Relaxed structures: Zn0.5625Cd0.4375Se/Zn0.25Mg0.75Se on Zn0.625Cd0.375Se(001)

Each layer is strained to the substrate's lattice, and an alloy is one quasirandom cell.

Bulk Zn0.25Mg0.75Se, strained in its (001) plane (12 Mg, 16 Se and 4 Zn atoms), relaxed in r2SCAN+rVV10:
32
Lattice="8.235 0 0 0 8.235 0 0 0 11.8209" pbc="T T T"
Zn 0.031 0.023 0.758
Mg 4.109 0.006 0.761
Mg 0.055 4.116 0.76
Mg 4.099 4.109 0.767
Se 6.243 0.01 2.165
Se 6.192 4.111 2.203
Se 2.004 0.005 2.257
Se 2.069 4.119 2.325
Zn 2.036 2.041 3.671
Mg 6.18 2.056 3.685
Zn 2.033 6.199 3.667
Mg 6.177 6.18 3.681
Se 0.058 2.057 5.12
Se 4.046 2.052 5.098
Se 0.06 6.178 5.128
Se 4.039 6.186 5.106
Mg 0.047 0.005 6.628
Mg 4.071 0.005 6.622
Mg 0.048 4.112 6.628
Mg 4.061 4.114 6.619
Se 6.176 4.12 8.084
Se 6.175 8.231 8.079
Se 2.06 0.044 8.194
Se 2.05 4.053 8.214
Zn 2.042 2.033 9.64
Mg 6.177 2.054 9.597
Mg 6.184 6.179 9.605
Mg 2.057 6.177 9.652
Se 0.053 2.007 11.1
Se 4.058 2.059 11.054
Se 4.128 6.172 11.11
Se 0.001 6.241 11.156

A superlattice of the two layers (11 Cd, 17 Mg, 48 Se and 20 Zn atoms), relaxed in r2SCAN:
96
Lattice="8.235 0 0 0 8.235 0 0 0 35.371" pbc="T T T"
Zn 0.048 0.018 0.61
Zn 4.077 0.022 0.591
Cd 4.067 4.107 0.622
Zn 0.058 4.098 0.668
Se 6.172 0.005 1.884
Se 2.068 0.085 2.025
Se 6.278 4.127 2.06
Se 1.966 4.009 2.212
Zn 2.039 1.976 3.593
Cd 6.181 2.001 3.61
Cd 2.052 6.23 3.627
Cd 6.193 6.251 3.61
Se 0.114 1.923 5.108
Se 3.993 1.937 5.09
Se 4.127 6.282 5.242
Se 8.233 6.28 5.262
Zn 0.034 0.032 6.668
Zn 4.08 0.038 6.666
Cd 0.049 4.054 6.656
Cd 4.071 4.062 6.655
Se 6.184 0.122 7.983
Se 2.045 0.006 8.107
Se 6.177 3.998 8.214
Se 2.06 4.12 8.345
Zn 2.038 1.994 9.585
Zn 6.201 1.986 9.58
Cd 6.204 6.248 9.577
Zn 2.036 6.251 9.591
Se 4.12 1.924 10.899
Se 0.002 2.03 10.987
Se 4.005 6.295 11.028
Se 0.117 6.193 11.114
Zn 0.033 0.035 12.439
Zn 4.084 0.037 12.448
Zn 0.035 4.074 12.403
Cd 4.075 4.066 12.426
Se 6.179 0.013 13.738
Se 6.295 4.116 13.833
Se 2.055 0.13 13.857
Se 1.932 3.988 13.956
Zn 2.018 2.022 15.423
Cd 6.208 2.03 15.433
Cd 2.025 6.21 15.367
Cd 6.22 6.219 15.407
Se 3.997 2.063 16.875
Se 0.114 1.986 16.982
Se 4.107 6.175 16.966
Se 0.022 6.249 17.073
Mg 4.081 0.024 18.409
Mg 0.042 4.1 18.441
Mg 4.073 4.099 18.415
Zn 0.038 0.024 18.469
Se 6.215 0.02 19.817
Se 6.167 4.108 19.85
Se 2.016 0.005 19.952
Se 2.063 4.117 19.996
Mg 6.18 2.057 21.335
Mg 6.178 6.187 21.32
Zn 2.041 2.046 21.351
Zn 2.039 6.193 21.352
Se 0.046 2.063 22.782
Se 4.06 2.057 22.765
Se 0.046 6.178 22.793
Se 4.057 6.184 22.776
Mg 0.034 0.013 24.289
Mg 4.081 0.013 24.283
Mg 0.034 4.11 24.295
Mg 4.074 4.11 24.288
Se 6.174 0 25.743
Se 2.059 0.05 25.836
Se 6.175 4.123 25.758
Se 2.05 4.061 25.857
Zn 2.042 2.04 27.284
Mg 6.176 2.051 27.257
Mg 2.055 6.185 27.289
Mg 6.185 6.189 27.266
Se 0.051 2.017 28.74
Se 4.056 2.063 28.705
Se 0.005 6.227 28.791
Se 4.12 6.174 28.759
Zn 0.029 0.019 30.193
Mg 4.091 0.012 30.226
Mg 0.037 4.114 30.232
Mg 4.091 4.108 30.24
Se 6.252 0.007 31.601
Se 1.979 0.002 31.706
Se 6.186 4.122 31.682
Se 2.057 4.12 31.793
Zn 2.023 2.033 33.125
Mg 6.225 2.041 33.123
Zn 2.021 6.206 33.134
Mg 6.228 6.205 33.145
Se 4.065 1.955 34.475
Se 4.055 6.288 34.506
Se 0.069 2.074 34.617
Se 0.084 6.163 34.652
